Relaxed structures: In0.8125Ga0.1875As/In0.625Al0.375As on InP(001)

Each layer is strained to the substrate's lattice, and an alloy is one quasirandom cell.

A superlattice of the two layers (Al7As48Ga5In36), relaxed in r2SCAN:
96
Lattice="8.3226 0 0 0 8.3226 0 0 0 36.2933" pbc="T T T"
In 8.307 4.182 0.848
Ga 4.173 4.187 0.856
In 4.172 8.304 0.851
In 8.299 8.298 0.853
As 2.177 4.167 2.267
As 6.146 4.255 2.345
As 2.084 0.002 2.382
As 6.222 8.216 2.462
In 2.123 2.122 3.879
In 6.207 2.11 3.868
In 2.11 6.207 3.885
Ga 6.197 6.197 3.873
As 8.217 6.223 5.285
As 0.001 2.084 5.374
As 4.253 6.145 5.403
As 4.169 2.176 5.491
Ga 4.184 4.178 6.899
In 8.309 4.177 6.9
In 4.178 8.302 6.906
In 8.302 8.294 6.899
As 2.184 4.176 8.336
As 6.146 4.162 8.365
As 6.232 0.001 8.486
As 2.088 8.316 8.455
In 2.124 2.123 9.982
In 6.207 2.122 9.989
In 2.123 6.206 9.978
In 6.203 6.203 9.985
As 8.317 2.089 11.509
As 0.001 6.23 11.482
As 4.176 2.182 11.628
As 4.163 6.144 11.603
Ga 4.18 4.18 13.068
In 8.302 4.175 13.063
In 4.179 8.31 13.066
In 8.294 8.304 13.064
As 2.179 4.164 14.474
As 2.083 0.004 14.587
As 6.144 4.248 14.565
As 6.226 8.223 14.681
In 2.124 2.121 16.089
In 6.204 2.109 16.095
In 2.113 6.208 16.087
Ga 6.196 6.199 16.083
As 8.221 6.212 17.488
As 0.007 2.097 17.591
As 4.252 6.148 17.61
As 4.16 2.172 17.713
Al 4.174 4.184 19.099
In 8.311 4.184 19.132
In 4.172 8.296 19.13
In 8.309 8.29 19.086
As 2.199 4.192 20.558
As 6.123 4.167 20.566
As 2.068 8.301 20.672
As 6.254 8.318 20.681
In 2.121 2.119 22.175
In 6.207 2.118 22.174
In 2.121 6.209 22.226
In 6.207 6.205 22.186
As 8.312 2.195 23.701
As 8.303 6.132 23.722
As 4.177 2.081 23.817
As 4.188 6.244 23.839
Al 4.199 0.005 25.164
In 8.274 0.007 25.156
Al 4.196 4.158 25.158
Al 8.284 4.158 25.152
As 2.077 4.161 26.408
As 2.184 0.002 26.52
As 6.24 4.16 26.588
As 6.125 0.003 26.701
In 2.117 2.118 28.022
Al 6.211 2.113 28.017
In 2.117 6.207 28.022
Al 6.21 6.211 28.019
As 8.223 2.071 29.408
As 8.225 6.254 29.414
As 4.268 2.199 29.52
As 4.267 6.127 29.526
In 4.195 0.005 30.963
In 8.286 0.005 31.006
Al 4.199 4.158 30.993
In 8.291 4.159 30.967
As 2.177 4.146 32.393
As 2.101 0.015 32.516
As 6.148 4.158 32.464
As 6.218 0.006 32.588
In 2.122 6.202 34.018
In 2.124 2.122 34.073
In 6.208 2.124 34.091
In 6.206 6.202 34.076
As 8.321 2.088 35.601
As 0.017 6.231 35.552
As 4.173 2.186 35.72
As 4.148 6.142 35.672
